Relaxed structures: Al0.1875Ga0.8125N/In0.0625Al0.9375N on In0.125Al0.875N(10−10)

Each layer is strained to the substrate's lattice, and an alloy is one quasirandom cell.

Bulk In0.0625Al0.9375N, strained in its (10-10) plane (In0.0625Al0.9375N), relaxed in r2SCAN+rVV10:
{"group": "Cm", "cell": {"a": 10.78, "b": 6.314, "c": 10.126, "beta": 90.0}, "sites": [["Al", "2a", 0.1645, 0.5, 0.6209], ["Al", "2a", 0.1649, 0.5, 0.1305], ["Al", "2a", 0.1663, 0, 0.6275], ["Al", "2a", 0.1664, 0, 0.1266], ["Al", "2a", 0.3326, 0, 0.3758], ["Al", "2a", 0.3336, 0.5, 0.3769], ["Al", "2a", 0.3344, 0, 0.8775], ["Al", "4b", 0.083, 0.2522, 0.8777], ["Al", "4b", 0.0839, 0.2488, 0.3757], ["Al", "4b", 0.4173, 0.2472, 0.1307], ["Al", "4b", 0.4175, 0.2469, 0.6208], ["In", "2a", 0.3344, 0.5, 0.8736], ["N", "2a", 0.1534, 0.5, 0.9441], ["N", "2a", 0.1647, 0.5, 0.4331], ["N", "2a", 0.1657, 0, 0.9357], ["N", "2a", 0.1659, 0, 0.4383], ["N", "2a", 0.3326, 0, 0.1887], ["N", "2a", 0.3341, 0.5, 0.1863], ["N", "2a", 0.3342, 0.5, 0.6638], ["N", "2a", 0.3344, 0, 0.6864], ["N", "4b", 0.0836, 0.2511, 0.6866], ["N", "4b", 0.0847, 0.2481, 0.1885], ["N", "4b", 0.4166, 0.2479, 0.4331], ["N", "4b", 0.4224, 0.2301, 0.9443]]}

A superlattice of the two layers (36 Al, 26 Ga, 2 In and 64 N atoms), relaxed in r2SCAN:
128
Lattice="10.126 0 0 0 6.314 0 0 0 21.8088" pbc="T T T"
Ga 3.767 1.583 0.91
N 5.712 1.577 0.862
Ga 8.875 1.576 0.901
Ga 3.767 4.731 0.91
N 5.712 4.737 0.862
Ga 8.875 4.738 0.901
N 0.708 1.566 0.961
N 0.708 4.748 0.961
N 3.136 0 1.833
Ga 6.318 0 1.81
N 8.255 0 1.831
Al 1.263 3.157 1.839
Ga 6.309 3.157 1.815
N 8.25 3.157 1.825
Al 1.258 0 1.854
N 3.151 3.157 1.882
N 0.676 0 3.639
N 5.718 0 3.649
N 0.671 3.157 3.627
N 5.662 3.157 3.648
Ga 3.786 0 3.663
Ga 8.863 0 3.668
Al 3.781 3.157 3.665
Ga 8.864 3.157 3.662
Ga 1.27 1.581 4.587
N 3.208 1.613 4.578
Ga 6.311 1.585 4.583
N 8.252 1.581 4.598
Ga 1.27 4.733 4.587
N 3.208 4.701 4.578
Ga 6.311 4.729 4.583
N 8.252 4.733 4.598
Ga 3.771 1.575 6.441
N 5.706 1.576 6.425
Ga 8.874 1.576 6.434
Ga 3.771 4.739 6.441
N 5.706 4.738 6.425
Ga 8.874 4.738 6.434
N 0.698 1.572 6.451
N 0.698 4.742 6.451
Al 1.265 0 7.342
Al 1.258 3.157 7.315
Ga 6.32 3.157 7.348
N 3.148 0 7.41
Ga 6.313 0 7.363
N 8.248 0 7.365
N 3.132 3.157 7.362
N 8.252 3.157 7.354
N 0.676 0 9.131
N 0.673 3.157 9.083
Al 3.768 0 9.203
N 5.652 0 9.191
Ga 8.863 0 9.203
Ga 3.775 3.157 9.195
N 5.709 3.157 9.183
Ga 8.859 3.157 9.193
N 3.217 1.543 10.147
Ga 1.262 1.602 10.064
Ga 6.309 1.574 10.116
N 8.246 1.579 10.141
Ga 1.262 4.712 10.064
Ga 6.309 4.74 10.116
N 8.246 4.735 10.141
N 3.217 4.771 10.147
Al 3.836 1.594 11.935
Al 8.8 1.601 11.935
N 0.55 1.72 11.855
N 0.55 4.594 11.855
Al 3.836 4.72 11.935
Al 8.8 4.713 11.935
N 5.726 1.591 11.982
N 5.726 4.723 11.982
In 1.264 0 12.797
N 3.384 0 12.83
Al 6.31 0 12.846
N 8.239 0 12.825
Al 1.242 3.157 12.812
N 3.168 3.157 12.816
N 8.209 3.157 12.847
Al 6.318 3.157 12.859
Al 8.803 0 14.65
N 0.646 3.157 14.633
Al 3.765 3.157 14.63
N 5.682 3.157 14.648
Al 8.84 3.157 14.633
Al 3.827 0 14.652
N 5.731 0 14.659
N 0.564 0 14.768
Al 1.234 1.567 15.534
N 3.167 1.573 15.519
Al 6.315 1.586 15.524
N 8.213 1.59 15.512
Al 1.234 4.747 15.534
N 3.167 4.741 15.519
Al 6.315 4.728 15.524
N 8.213 4.723 15.512
N 0.563 1.462 17.273
Al 3.829 1.562 17.307
N 5.732 1.568 17.322
Al 8.801 1.562 17.313
N 5.732 4.746 17.322
Al 3.829 4.752 17.307
Al 8.801 4.752 17.313
N 0.563 4.852 17.273
Al 1.235 0 18.215
N 3.168 0 18.193
Al 6.314 0 18.218
N 8.209 0 18.216
N 3.387 3.157 18.201
Al 6.307 3.157 18.214
N 8.241 3.157 18.213
In 1.262 3.157 18.27
N 0.637 0 20.038
Al 3.769 0 19.997
N 5.682 0 20.009
Al 8.84 0 20.001
Al 3.837 3.157 20.022
N 5.736 3.157 20.029
Al 8.796 3.157 20.039
N 0.55 3.157 20.251
N 3.151 1.586 20.852
Al 6.311 1.567 20.891
N 8.208 1.561 20.868
N 3.151 4.728 20.852
Al 6.311 4.747 20.891
N 8.208 4.753 20.868
Al 1.242 1.565 20.963
Al 1.242 4.749 20.964
